Relaxed surfaces of AlAs (P63mc)

Miller indices refer to the conventional cell with roughly a = 4.0 Å, c = 6.5 Å. A slab's termination, or an adsorbate's site, needn't be the most stable one. Unless it was free, the lattice is the bulk crystal's, which may come from another functional.

A (10-10) slab (10 Al and 10 As atoms), relaxed in r2SCAN+rVV10:
20
Lattice="3.9662 0 0 0 6.5045 0 0 0 28.8043" pbc="T T F"
As 1.983 2.546 6.599
Al 1.983 0.351 7.399
Al 0 3.119 7.916
As 0 5.623 8.029
As 0 2.408 10.296
Al 0 6.464 10.374
Al 1.983 3.186 11.483
As 1.983 5.637 11.527
As 1.983 2.393 13.801
Al 1.983 6.454 13.835
Al 0 3.202 14.969
As 0 5.645 15.003
As 0 2.385 17.277
Al 0 6.439 17.321
Al 1.983 3.212 18.431
As 1.983 5.661 18.508
As 1.983 2.371 20.775
Al 1.983 6.371 20.888
Al 0 3.603 21.405
As 0 5.798 22.206

A (11-20) slab (14 Al and 14 As atoms), relaxed in r2SCAN+rVV10:
28
Lattice="6.5045 0 0 0 6.8697 0 0 0 25.8186" pbc="T T F"
As 5.714 2.152 6.667
As 2.461 4.718 6.667
Al 3.479 2.665 7.339
Al 0.226 4.204 7.339
Al 6.433 1.184 8.8
Al 3.181 5.686 8.8
As 2.394 1.143 8.884
As 5.646 5.726 8.884
Al 3.197 2.286 10.914
As 5.649 2.27 10.879
As 2.397 4.6 10.879
Al 6.449 4.584 10.914
As 2.385 1.146 12.909
Al 6.445 1.157 12.909
Al 3.193 5.713 12.909
As 5.638 5.723 12.909
Al 3.197 2.286 14.905
As 5.649 2.27 14.939
As 2.397 4.6 14.939
Al 6.449 4.584 14.905
As 2.394 1.143 16.935
As 5.646 5.726 16.935
Al 6.433 1.184 17.018
Al 3.181 5.686 17.018
Al 3.479 2.665 18.48
Al 0.226 4.204 18.48
As 5.714 2.152 19.151
As 2.461 4.718 19.151

A (21-30) slab (16 Al and 16 As atoms), relaxed in r2SCAN+rVV10:
32
Lattice="6.5045 0 0 0 10.4936 0 0 0 23.4405" pbc="T T F"
As 2.456 8.345 6.674
As 5.694 5.818 7.184
Al 0.24 7.944 7.448
Al 3.457 6.461 7.737
As 2.495 1.595 7.926
Al 3.095 9.802 8.553
Al 0.29 1.323 8.689
As 5.595 9.724 8.651
As 2.379 5.215 9.517
Al 6.419 5.27 9.458
Al 3.156 2.9 9.87
As 5.62 2.997 9.961
As 2.369 9 10.798
Al 6.413 8.982 10.887
Al 3.176 6.729 11.276
As 5.631 6.706 11.308
As 2.379 2.289 12.133
Al 6.428 2.266 12.164
Al 3.161 0.013 12.553
As 5.621 10.488 12.643
As 2.368 5.998 13.479
Al 6.409 6.095 13.57
As 5.631 3.78 13.923
Al 3.166 3.725 13.983
Al 3.542 7.671 14.751
As 2.343 9.764 14.789
Al 6.347 9.687 14.888
As 5.747 7.4 15.514
Al 0.205 2.534 15.704
Al 3.492 1.051 15.993
As 2.442 3.177 16.256
As 5.709 0.65 16.766

A (10-10) slab (14 Al and 14 As atoms), relaxed in r2SCAN+rVV10 with the first 8 atoms held:
28
Lattice="3.9662 0 0 0 6.5045 0 0 0 35.6739" pbc="T T F"
Al 0 3.249 14.975
As 0 5.688 14.975
As 0 2.435 17.264
Al 0 6.502 17.264
Al 1.983 3.249 18.409
As 1.983 5.688 18.409
As 1.983 2.435 20.699
Al 1.983 6.502 20.699
As 1.983 2.592 6.587
Al 1.983 0.394 7.382
Al 0 3.164 7.906
As 0 5.669 8.018
As 0 2.454 10.287
Al 0 0.007 10.36
Al 1.983 3.232 11.475
As 1.983 5.683 11.509
Al 1.983 0.002 13.813
As 1.983 2.445 13.796
Al 0 3.255 21.861
As 0 5.697 21.878
As 0 2.431 24.165
Al 0 6.485 24.199
Al 1.983 3.26 25.314
As 1.983 5.706 25.387
As 1.983 2.417 27.656
Al 1.983 6.416 27.768
Al 0 3.646 28.292
As 0 5.844 29.086
